Relaxed structures from a DFT study of a free-standing 0.75 nm diameter [111] nanowire of PtAl (P213); 26 atoms per repeat

They can include metastable forms, forms that only their symmetry keeps from distorting, and reference structures, such as a clean host or a free molecule. Many lattices were held, and may come from another functional.

A wire (13 Al and 13 Pt atoms), relaxed in PBEsol:
26
Lattice="8.4479 0 0 0 18.3 0 0 -9.15 15.8483" pbc="T F F"
Pt 2.228 4.882 4.61
Al 3.304 6.91 5.329
Al 0.538 3.167 5.411
Al 4.49 4.468 5.748
Al 0.478 6.156 5.668
Pt 6.995 4.585 6.091
Pt 5.434 6.786 6.537
Al 6.412 2.277 6.632
Pt 2.716 3.024 6.662
Pt 0.18 1.752 7.48
Pt 2.181 5.833 7.522
Al 3.681 7.718 7.928
Al 0.376 4.111 8.024
Pt 7.976 6.548 7.993
Pt 4.851 2.2 8.41
Al 5.915 4.963 8.379
Al 2.513 1.337 8.479
Al 3.178 3.963 8.951
Al 6.069 7.594 9.068
Al 7.08 2.348 9.586
Al 1.357 6.134 9.846
Pt 4.081 6.32 9.826
Pt 1.13 2.695 9.976
Pt 7.694 4.738 10.157
Pt 5.152 3.935 10.495
Pt 2.553 4.508 11.218

A wire (13 Al and 13 Pt atoms), relaxed in r2SCAN:
26
Lattice="8.4479 0 0 0 18.3 0 0 -9.15 15.8483" pbc="T F F"
Pt 2.258 4.817 4.94
Al 4.764 4.391 5.41
Al 3.591 6.776 5.438
Al 0.86 2.963 5.782
Al 0.174 5.998 5.977
Pt 3.293 2.572 6.225
Pt 5.864 6.467 6.349
Pt 7.107 4.054 6.377
Al 5.687 1.959 6.66
Pt 2.2 6.148 7.416
Pt 7.982 1.725 7.451
Al 4.251 7.479 7.915
Al 2.002 1.307 7.952
Al 3.19 3.924 8.341
Pt 8.13 7.039 8.339
Al 0.416 4.513 8.396
Al 6.17 5.368 8.546
Pt 4.395 1.781 8.668
Al 6.758 2.418 9.548
Pt 0.867 2.476 9.714
Al 1.771 7.019 9.71
Al 6.392 7.736 9.856
Pt 4.899 4.06 10.115
Pt 4.255 6.66 10.105
Pt 7.612 4.582 10.417
Pt 2.123 4.718 10.379
